Relaxed surfaces of GaCuLi4Se4 (P21/m)

Miller indices refer to the conventional cell with roughly a = 7.0 Å, b = 8.1 Å, c = 6.5 Å, beta = 90.3°. A slab's termination, or an adsorbate's site, needn't be the most stable one. Unless it was free, the lattice is the bulk crystal's, which may come from another functional.

A (001) slab (4 Cu, 4 Ga, 16 Li and 16 Se atoms), relaxed in r2SCAN:
40
Lattice="7.1222 0 0 0 8.045 0 0 0 27.2919" pbc="T T F"
Li 3.651 4.143 7.875
Li 0.038 6.027 7.918
Se 2.635 2.038 8.628
Se 5.972 3.978 8.676
Se 6 8.031 8.673
Se 2.414 6.072 8.759
Li 1.279 0.191 9.441
Ga 4.846 1.912 9.482
Li 1.251 3.875 9.52
Cu 4.925 6.048 9.569
Cu 2.46 2.037 11.214
Ga 2.471 6.022 11.187
Li 6.084 7.906 11.247
Li 6.026 4.113 11.266
Se 4.885 1.984 11.915
Se 1.375 8.006 12.045
Se 1.334 4.063 12.071
Se 4.69 6.018 12.093
Li 7.076 2.004 13.503
Li 3.737 0.013 13.605
Li 3.733 4.036 13.687
Li 0.394 6.026 13.789
Se 6.136 0.041 15.221
Se 2.78 1.996 15.199
Se 6.094 3.984 15.247
Se 2.585 6.007 15.377
Li 1.444 0.09 16.026
Li 1.385 3.883 16.045
Ga 4.998 1.999 16.104
Cu 5.01 6.059 16.078
Cu 2.545 2.025 17.723
Ga 2.624 5.934 17.81
Li 6.219 7.897 17.772
Li 6.191 4.214 17.851
Se 5.056 2.049 18.533
Se 1.469 4.008 18.619
Se 1.497 8 18.616
Se 4.835 6.061 18.664
Li 3.819 0.12 19.417
Li 0.309 2.005 19.373

A (001) slab (4 Cu, 4 Ga, 16 Li and 16 Se atoms), relaxed in r2SCAN:
40
Lattice="7.1222 0 0 0 8.045 0 0 0 25.6793" pbc="T T F"
Li 5.814 0.019 6.988
Li 5.814 4.004 6.988
Ga 2.326 6.034 7.749
Se 4.764 2.011 7.832
Se 1.114 4.037 7.763
Se 4.656 6.034 7.833
Se 1.114 8.03 7.763
Cu 2.396 2.011 7.89
Li 6.779 2.011 9.417
Li 6.847 6.034 9.53
Li 3.992 0.159 9.576
Li 3.992 3.864 9.576
Se 2.722 2.011 11.097
Se 2.591 6.034 11.125
Se 6.077 0.05 11.239
Se 6.077 3.973 11.239
Li 1.404 0.078 11.862
Li 1.404 3.944 11.862
Cu 4.92 6.034 12.046
Ga 4.907 2.011 12.118
Cu 2.723 2.011 13.633
Ga 2.737 6.034 13.561
Li 6.239 4.101 13.817
Li 6.239 7.967 13.817
Se 1.566 4.072 14.44
Se 1.566 7.995 14.44
Se 5.053 2.011 14.554
Se 4.922 6.034 14.583
Li 0.796 2.011 16.149
Li 3.652 4.181 16.103
Li 3.652 7.886 16.103
Li 0.864 6.034 16.262
Se 2.988 2.011 17.846
Se 2.879 6.034 17.848
Cu 5.247 6.034 17.789
Se 6.529 0.015 17.916
Ga 5.317 2.011 17.93
Se 6.529 4.008 17.916
Li 1.83 4.041 18.691
Li 1.83 8.026 18.691

A (100) slab (4 Cu, 4 Ga, 16 Li and 16 Se atoms), relaxed in r2SCAN:
40
Lattice="6.5783 0 0 0 8.045 0 0 0 28.0144" pbc="T T F"
Li 0.313 2.011 7.504
Se 5.425 0.057 8.024
Se 5.425 3.966 8.024
Li 3.013 4.241 8.39
Li 3.013 7.826 8.39
Se 2.173 2.011 9.217
Ga 4.638 2.011 9.22
Cu 5.822 6.034 9.291
Se 1.752 6.034 9.441
Li 0.435 0.145 10.52
Li 0.435 3.877 10.52
Se 5.359 2.011 11.514
Ga 2.787 6.034 11.593
Se 5.19 6.034 11.63
Cu 2.781 2.011 11.697
Li 4.54 0.091 12.823
Li 4.54 3.931 12.823
Se 1.958 4.061 12.785
Se 1.958 8.006 12.785
Li 0.237 6.034 13.834
Li 0.515 2.011 14.181
Se 5.373 0.039 15.229
Se 5.373 3.984 15.229
Li 2.791 4.114 15.191
Li 2.791 7.954 15.191
Cu 4.549 6.034 16.317
Se 2.14 2.011 16.384
Ga 4.543 2.011 16.421
Se 1.972 6.034 16.501
Li 0.318 4.168 17.494
Li 0.318 7.9 17.494
Se 5.578 2.011 18.573
Cu 1.509 2.011 18.723
Ga 2.692 6.034 18.794
Se 5.157 6.034 18.797
Li 4.318 0.219 19.624
Li 4.318 3.804 19.624
Se 1.905 4.079 19.99
Se 1.905 7.988 19.99
Li 0.439 6.034 20.511

A (101) slab (6 Cu, 6 Ga, 24 Li and 24 Se atoms), relaxed in r2SCAN:
60
Lattice="8.045 0 0 0 9.5669 0 0 0 28.8268" pbc="T T F"
Se 2.062 8.504 7.316
Li 0.229 0.516 7.529
Li 3.804 0.682 7.538
Li 4.219 7.363 7.602
Se 6.037 9.051 7.569
Se 7.986 2.476 9.094
Se 4.085 2.549 9.171
Ga 6.011 1.058 9.399
Ga 1.938 7.742 9.554
Li 6.108 4.286 9.75
Li 1.895 4.423 9.671
Cu 6.061 7.706 9.668
Se 0.013 6.298 9.917
Se 3.962 6.303 9.862
Cu 2.012 1.671 9.99
Se 1.992 9.321 11.432
Se 6.025 9.559 11.552
Li 4.11 8.029 11.753
Li 7.928 8.009 11.797
Li 4.101 1.804 12.001
Li 7.967 1.779 12.003
Li 3.939 5.118 12.11
Li 0.087 5.153 12.159
Se 2 3.604 12.427
Se 6.04 3.774 12.441
Se 4.072 6.839 14.036
Se 7.982 6.846 14.088
Ga 6.027 5.411 14.22
Cu 2.009 5.521 14.23
Li 1.999 8.836 14.195
Cu 6.032 2.488 14.597
Ga 2.004 2.598 14.607
Li 6.021 8.74 14.632
Se 3.96 1.163 14.738
Se 0.05 1.17 14.791
Se 2.017 4.235 16.385
Se 6.023 4.404 16.4
Li 4.109 2.856 16.668
Li 7.961 2.891 16.717
Li 0.078 6.205 16.826
Li 3.944 6.23 16.824
Li 3.906 0 17.029
Li 0.088 9.547 17.074
Se 2.002 8.017 17.274
Se 6.015 8.255 17.395
Cu 6.034 6.338 18.836
Se 4.036 1.711 18.91
Se 7.984 1.706 18.965
Li 2.085 3.723 19.077
Cu 2.038 0.303 19.159
Li 5.917 3.586 19.156
Ga 5.961 0.267 19.273
Ga 1.988 6.951 19.428
Se 0.063 5.46 19.656
Se 3.964 5.533 19.732
Li 0.197 0.646 21.225
Li 7.826 7.327 21.289
Li 4.252 7.493 21.298
Se 2.014 8.524 21.258
Se 6.085 9.072 21.511

A (201) slab (8 Cu, 8 Ga, 32 Li and 32 Se atoms), relaxed in r2SCAN with the first 40 atoms held:
80
Lattice="8.045 0 0 0 14.7943 0 0 0 25.5574" pbc="T T F"
Li 0.1 7.323 10.236
Li 3.923 7.323 10.236
Ga 2.011 0.005 10.273
Cu 6.034 14.712 10.3
Se 0.049 13.494 10.884
Se 3.974 13.494 10.884
Se 6.034 6.138 10.961
Li 2.011 11.512 10.976
Se 2.011 5.993 11.054
Li 0 4.136 11.196
Li 4.023 4.136 11.196
Se 6.034 2.279 11.337
Se 2.011 2.133 11.43
Li 6.034 11.554 11.416
Se 4.071 9.572 11.507
Se 7.996 9.572 11.507
Ga 6.034 8.266 12.118
Cu 2.011 8.354 12.092
Li 4.122 0.948 12.156
Li 7.945 0.948 12.156
Ga 2.011 5.772 13.439
Li 0.1 13.09 13.402
Li 3.923 13.09 13.402
Cu 6.034 5.684 13.465
Se 0.049 4.466 14.05
Se 3.974 4.466 14.05
Li 2.011 2.484 14.142
Se 6.034 11.904 14.127
Se 2.011 11.759 14.22
Li 0 9.902 14.362
Li 4.023 9.902 14.362
Se 6.034 8.045 14.503
Li 6.034 2.526 14.581
Se 2.011 7.9 14.596
Se 4.071 0.544 14.673
Se 7.996 0.544 14.673
Li 4.122 6.714 15.322
Li 7.945 6.714 15.322
Ga 6.034 14.033 15.284
Cu 2.011 14.12 15.258
Li 0.177 1.502 7.316
Li 3.846 1.502 7.316
Cu 6.034 9.017 7.636
Se 0.029 7.69 7.657
Se 3.993 7.69 7.657
Ga 2.011 8.94 7.733
Se 6.034 0.405 7.794
Se 2.011 14.785 7.878
Se 6.034 11.345 8.027
Li 2.011 5.721 8.099
Se 4.084 3.823 8.237
Se 7.983 3.823 8.237
Li 4.197 13.121 8.235
Li 7.87 13.121 8.235
Li 6.034 5.654 8.34
Se 2.011 11.167 8.293
Ga 6.034 2.518 8.963
Li 4.21 10.206 9.074
Li 7.858 10.206 9.074
Cu 2.011 3.173 9.241
Cu 6.034 10.864 16.316
Li 0.187 3.832 16.484
Li 3.835 3.832 16.484
Ga 2.011 11.52 16.594
Li 2.011 8.384 17.217
Li 0.175 0.916 17.323
Li 3.848 0.916 17.323
Se 6.034 2.871 17.265
Se 0.062 10.215 17.32
Se 3.961 10.215 17.32
Se 2.011 2.693 17.531
Li 6.034 8.316 17.459
Se 6.034 14.047 17.68
Ga 6.034 5.098 17.825
Se 2.011 13.633 17.763
Cu 2.011 5.021 17.921
Se 4.052 6.347 17.901
Se 8.016 6.347 17.901
Li 4.2 12.536 18.241
Li 7.868 12.536 18.241
